Relaxed surfaces of LaAsS (Pnma)

Miller indices refer to the conventional cell with roughly a = 17.8 Å, b = 4.0 Å, c = 4.1 Å. A slab's termination, or an adsorbate's site, needn't be the most stable one. Unless it was free, the lattice is the bulk crystal's, which may come from another functional.

A (100) slab (4 As, 4 La and 4 S atoms), relaxed in RPBE:
12
Lattice="4.0162 0 0 0 4.1103 0 0 0 31.2909" pbc="T T F"
S 1.004 1.056 7.767
La 3.012 3.121 8.54
As 3.012 1.241 11.114
As 1.004 2.88 11.2
La 1.004 0.983 13.796
S 3.012 3.05 14.484
S 1.004 0.995 16.807
La 3.012 3.038 17.495
As 3.012 0.825 20.091
As 1.004 3.296 20.177
La 1.004 1.066 22.751
S 3.012 3.112 23.524

A (100) slab with N added as an adsorbate (8 As, 8 La, 1 N and 8 S atoms, net moment 0.6 μB), relaxed in RPBE with the first 16 atoms held:
25
Lattice="4.0162 4.1103 0 -4.0162 4.1103 0 0 0 31.2909" pbc="T T F"
S 1.004 1.056 6.517
S 1.004 5.167 6.517
La -1.004 3.121 7.29
La 3.012 3.121 7.29
As -1.004 1.241 9.864
As 1.004 2.88 9.95
As -1.004 5.351 9.864
As 1.004 6.99 9.95
La -3.012 5.093 12.546
La 1.004 5.093 12.546
S -1.004 3.05 13.234
S -1.004 7.161 13.234
S -3.012 5.105 15.557
S 1.004 5.105 15.557
La -1.004 3.038 16.245
La -1.004 7.148 16.245
As -3.014 3.288 18.941
As 1.006 3.282 18.94
As -1 4.939 18.853
As 3.009 4.947 18.873
La 0.922 1.065 21.605
La 1.093 5.175 21.609
S -1.002 3.364 22.335
N 3.017 4.45 22.722
S -1.002 6.9 22.691

A (100) slab with N added as an adsorbate (8 As, 8 La, 1 N and 8 S atoms, net moment 1 μB), relaxed in RPBE with the first 16 atoms held:
25
Lattice="4.0162 4.1103 0 -4.0162 4.1103 0 0 0 31.2909" pbc="T T F"
S 1.004 1.056 6.517
S 1.004 5.167 6.517
La -1.004 3.121 7.29
La 3.012 3.121 7.29
As -1.004 1.241 9.864
As 1.004 2.88 9.95
As -1.004 5.351 9.864
As 1.004 6.99 9.95
La -3.012 5.093 12.546
La 1.004 5.093 12.546
S -1.004 3.05 13.234
S -1.004 7.161 13.234
S -3.012 5.105 15.557
S 1.004 5.105 15.557
La -1.004 3.038 16.245
La -1.004 7.148 16.245
As -3.01 3.257 18.937
As 0.983 3.256 18.887
As -1.002 4.942 18.872
As 3.02 4.935 18.871
La 1.049 1.103 21.546
La 1.052 5.049 21.553
N 2.457 3.066 22.002
S -0.968 3.075 22.318
S -0.326 7.193 23.139

A (100) slab (8 As, 8 La and 8 S atoms), relaxed in RPBE with the first 16 atoms held:
24
Lattice="4.0162 4.1103 0 -4.0162 4.1103 0 0 0 31.2909" pbc="T T F"
S 1.004 1.056 6.517
S 1.004 5.167 6.517
La -1.004 3.121 7.29
La 3.012 3.121 7.29
As -1.004 1.241 9.864
As 1.004 2.88 9.95
As -1.004 5.351 9.864
As 1.004 6.99 9.95
La -3.012 5.093 12.546
La 1.004 5.093 12.546
S -1.004 3.05 13.234
S -1.004 7.161 13.234
S -3.012 5.105 15.557
S 1.004 5.105 15.557
La -1.004 3.038 16.245
La -1.004 7.148 16.245
As -3.016 3.254 18.913
As 1.001 3.254 18.913
As -1.008 4.942 18.859
As 3.008 4.941 18.858
La 0.998 1.032 21.508
La 0.998 5.142 21.508
S -1.01 3.084 22.283
S 3.006 3.084 22.284

A (100) slab with O added as an adsorbate (8 As, 8 La, 1 O and 8 S atoms), relaxed in RPBE with the first 16 atoms held:
25
Lattice="4.0162 4.1103 0 -4.0162 4.1103 0 0 0 31.2909" pbc="T T F"
S 1.004 1.056 6.517
S 1.004 5.167 6.517
La -1.004 3.121 7.29
La 3.012 3.121 7.29
As -1.004 1.241 9.864
As 1.004 2.88 9.95
As -1.004 5.351 9.864
As 1.004 6.99 9.95
La -3.012 5.093 12.546
La 1.004 5.093 12.546
S -1.004 3.05 13.234
S -1.004 7.161 13.234
S -3.012 5.105 15.557
S 1.004 5.105 15.557
La -1.004 3.038 16.245
La -1.004 7.148 16.245
As -1.002 4.966 18.833
As 3.012 4.953 18.841
As -2.989 3.288 18.94
As 0.981 3.288 18.94
La 0.94 1.132 21.513
La 1.07 5.242 21.512
S -1.003 7.091 22.277
O -1.005 2.029 22.531
S -1.003 3.71 22.863

A (100) slab with O added as an adsorbate (8 As, 8 La, 1 O and 8 S atoms), relaxed in RPBE with the first 16 atoms held:
25
Lattice="4.0162 4.1103 0 -4.0162 4.1103 0 0 0 31.2909" pbc="T T F"
S 1.004 1.056 6.517
S 1.004 5.167 6.517
La -1.004 3.121 7.29
La 3.012 3.121 7.29
As -1.004 1.241 9.864
As 1.004 2.88 9.95
As -1.004 5.351 9.864
As 1.004 6.99 9.95
La -3.012 5.093 12.546
La 1.004 5.093 12.546
S -1.004 3.05 13.234
S -1.004 7.161 13.234
S -3.012 5.105 15.557
S 1.004 5.105 15.557
La -1.004 3.038 16.245
La -1.004 7.148 16.245
As -1.004 4.959 18.847
As 3.012 4.955 18.831
As -3.028 3.27 18.94
As 1.018 3.272 18.941
La 0.934 1.083 21.52
La 1.075 5.191 21.525
S -1.005 3.342 22.302
O 3.014 4.312 22.567
S -1.005 6.735 22.859

A (100) slab with O added as an adsorbate (8 As, 8 La, 1 O and 8 S atoms), relaxed in RPBE with the first 16 atoms held:
25
Lattice="4.0162 4.1103 0 -4.0162 4.1103 0 0 0 31.2909" pbc="T T F"
S 1.004 1.056 6.517
S 1.004 5.167 6.517
La -1.004 3.121 7.29
La 3.012 3.121 7.29
As -1.004 1.241 9.864
As 1.004 2.88 9.95
As -1.004 5.351 9.864
As 1.004 6.99 9.95
La -3.012 5.093 12.546
La 1.004 5.093 12.546
S -1.004 3.05 13.234
S -1.004 7.161 13.234
S -3.012 5.105 15.557
S 1.004 5.105 15.557
La -1.004 3.038 16.245
La -1.004 7.148 16.245
As -3.016 3.24 18.895
As 0.997 3.231 18.898
As -0.994 4.918 18.888
As 3.028 4.946 18.88
La -2.994 5.042 21.542
La 1.019 5.229 21.513
S 2.78 3.084 22.287
O -2.23 3.074 22.634
S -0.522 3.09 22.765

A (100) slab with CO added as an adsorbate (8 As, 1 C, 8 La, 1 O and 8 S atoms), relaxed in RPBE with the first 16 atoms held:
26
Lattice="4.0162 4.1103 0 -4.0162 4.1103 0 0 0 31.2909" pbc="T T F"
S 1.004 1.056 6.517
S 1.004 5.167 6.517
La -1.004 3.121 7.29
La 3.012 3.121 7.29
As -1.004 1.241 9.864
As 1.004 2.88 9.95
As -1.004 5.351 9.864
As 1.004 6.99 9.95
La -3.012 5.093 12.546
La 1.004 5.093 12.546
S -1.004 3.05 13.234
S -1.004 7.161 13.234
S -3.012 5.105 15.557
S 1.004 5.105 15.557
La -1.004 3.038 16.245
La -1.004 7.148 16.245
As -3.012 3.254 18.915
As 1.004 3.253 18.913
As -1.003 4.941 18.859
As 3.013 4.94 18.861
La 1.004 1.041 21.549
La 1.003 5.15 21.482
S -1.003 3.09 22.294
S 3.011 3.09 22.294
C 0.99 1.097 24.486
O 0.981 1.135 25.625

A (100) slab with CO added as an adsorbate (8 As, 1 C, 8 La, 1 O and 8 S atoms), relaxed in RPBE with the first 16 atoms held:
26
Lattice="4.0162 4.1103 0 -4.0162 4.1103 0 0 0 31.2909" pbc="T T F"
S 1.004 1.056 6.517
S 1.004 5.167 6.517
La -1.004 3.121 7.29
La 3.012 3.121 7.29
As -1.004 1.241 9.864
As 1.004 2.88 9.95
As -1.004 5.351 9.864
As 1.004 6.99 9.95
La -3.012 5.093 12.546
La 1.004 5.093 12.546
S -1.004 3.05 13.234
S -1.004 7.161 13.234
S -3.012 5.105 15.557
S 1.004 5.105 15.557
La -1.004 3.038 16.245
La -1.004 7.148 16.245
As -3.013 3.253 18.912
As 1.005 3.251 18.912
As -1.004 4.94 18.859
As 3.012 4.941 18.859
La 1.004 1.031 21.511
La 1.004 5.14 21.502
S -1.003 3.082 22.281
S -1.003 7.192 22.281
O -3.055 4.882 25.655
C -3.058 4.288 26.628
